Relaxed structures: P63mc CdBr2(0001) [4H polytype] on P-421m BaS3(101)

4 cells of CdBr2(0001) on 1 of BaS3(101), with [1-100] along [010]; the film is strained by +0.7% and −0.6% in the plane and +0.5% along its normal. The learned potential PET-MAD placed the film on the substrate, for up to three pairs of terminations. DFT then relaxed up to 6 Å on each side of the interface, with the rest of the substrate held and the rest of the film rigid, and the same atoms of each slab alone.

The interface (12 Ba, 32 Br, 16 Cd and 36 S atoms), relaxed in r2SCAN+rVV10:
96
Lattice="6.8689 0 0 0 8.0323 0 0 0 60.48" pbc="T T F"
S 4.629 2.552 7.659
Ba 3.442 7.825 8.493
S 2.286 4.747 8.926
S 0.056 7.42 8.959
S 5.658 5.816 9.237
S 3.501 3.094 9.305
Ba 6.809 2.901 9.986
S 1.192 7.954 10.62
S 4.672 0.553 11.312
Ba 3.422 5.653 11.838
S 2.189 2.691 12.546
S 6.86 5.264 12.572
S 3.411 1.046 12.888
S 5.638 3.614 12.897
Ba 0 0.601 13.616
S 1.231 5.719 14.173
S 4.665 6.453 14.84
Ba 3.434 3.538 15.397
S 2.204 0.525 16.116
S 0 3.091 16.135
S 3.434 6.923 16.438
S 5.638 1.456 16.457
Ba 0 6.475 17.177
S 1.231 3.561 17.734
S 4.665 4.294 18.401
Ba 3.434 1.38 18.957
S 0 0.932 19.696
S 2.204 6.399 19.677
S 3.434 4.765 19.999
S 5.638 7.33 20.018
Ba 0 4.317 20.738
S 1.231 1.403 21.294
S 4.665 2.136 21.962
Ba 3.434 7.254 22.518
S 2.196 4.244 23.247
S 6.847 6.813 23.24
S 3.422 2.596 23.559
S 5.618 5.166 23.55
Ba 6.857 2.191 24.326
S 1.221 7.292 24.835
S 4.628 7.957 25.524
Ba 3.403 4.978 26.104
S 0.002 4.728 26.697
S 2.212 2.047 26.907
S 3.476 0.435 27.181
S 5.668 3.104 27.205
Ba 6.844 0.068 27.713
S 1.179 5.326 28.288
Br 5.409 1.163 30.824
Br 1.948 3.103 30.833
Br 5.305 5.22 30.773
Br 1.973 7.3 30.838
Cd 0.789 5.188 32.208
Cd 4.206 3.208 32.377
Cd 4.253 7.199 32.435
Cd 0.815 1.205 32.503
Br 6.496 3.248 33.917
Br 3.025 5.204 33.913
Br 6.557 7.164 33.932
Br 3.147 1.187 33.994
Br 5.399 1.187 37.092
Br 1.964 3.195 37.092
Br 5.399 5.203 37.092
Br 1.964 7.211 37.092
Cd 3.108 1.189 38.666
Cd 6.542 3.197 38.666
Cd 3.108 5.205 38.666
Cd 6.542 7.213 38.666
Br 0.818 1.189 40.241
Br 4.253 3.197 40.241
Br 0.818 5.205 40.241
Br 4.253 7.213 40.241
Br 5.396 1.189 43.436
Br 1.962 3.197 43.436
Br 5.396 5.205 43.436
Br 1.962 7.213 43.436
Cd 0.818 1.187 45.008
Cd 4.252 3.195 45.008
Cd 0.818 5.203 45.008
Cd 4.252 7.211 45.008
Br 3.106 1.188 46.579
Br 6.54 3.196 46.579
Br 3.106 5.204 46.579
Br 6.54 7.212 46.579
Br 5.415 1.19 49.72
Br 1.981 3.198 49.72
Br 5.415 5.206 49.72
Br 1.981 7.214 49.72
Cd 3.124 1.192 51.281
Cd 6.559 3.2 51.281
Cd 3.124 5.208 51.281
Cd 6.559 7.216 51.281
Br 0.832 1.192 52.846
Br 4.267 3.2 52.846
Br 0.832 5.208 52.846
Br 4.267 7.216 52.846

The strained slab of P63mc CdBr2(0001) [4H polytype] alone (32 Br and 16 Cd atoms), relaxed in r2SCAN+rVV10:
48
Lattice="6.8689 0 0 0 8.0323 0 0 0 35.84" pbc="T T F"
Br 5.377 1.178 6.903
Br 1.942 3.185 6.902
Br 5.376 5.193 6.902
Br 1.941 7.203 6.902
Cd 0.799 1.178 8.47
Cd 4.234 3.186 8.467
Cd 0.8 5.194 8.464
Cd 4.234 7.202 8.466
Br 3.091 1.176 10.028
Br 6.524 3.185 10.026
Br 3.09 5.192 10.025
Br 6.524 7.199 10.026
Br 5.401 1.178 13.183
Br 1.967 3.186 13.183
Br 5.401 5.194 13.183
Br 1.967 7.202 13.183
Cd 3.11 1.179 14.758
Cd 6.545 3.188 14.758
Cd 3.11 5.196 14.758
Cd 6.545 7.204 14.758
Br 0.821 1.179 16.332
Br 4.255 3.188 16.332
Br 0.821 5.196 16.332
Br 4.255 7.204 16.332
Br 5.399 1.18 19.528
Br 1.965 3.188 19.528
Br 5.399 5.196 19.528
Br 1.965 7.204 19.528
Cd 0.82 1.178 21.099
Cd 4.255 3.186 21.099
Cd 0.82 5.194 21.099
Cd 4.255 7.202 21.099
Br 3.109 1.179 22.671
Br 6.543 3.187 22.671
Br 3.109 5.195 22.671
Br 6.543 7.203 22.671
Br 5.418 1.181 25.811
Br 1.984 3.189 25.811
Br 5.418 5.197 25.811
Br 1.984 7.205 25.811
Cd 3.127 1.183 27.373
Cd 6.561 3.191 27.373
Cd 3.127 5.199 27.373
Cd 6.561 7.207 27.373
Br 0.835 1.182 28.938
Br 4.269 3.191 28.938
Br 0.835 5.199 28.938
Br 4.269 7.207 28.938
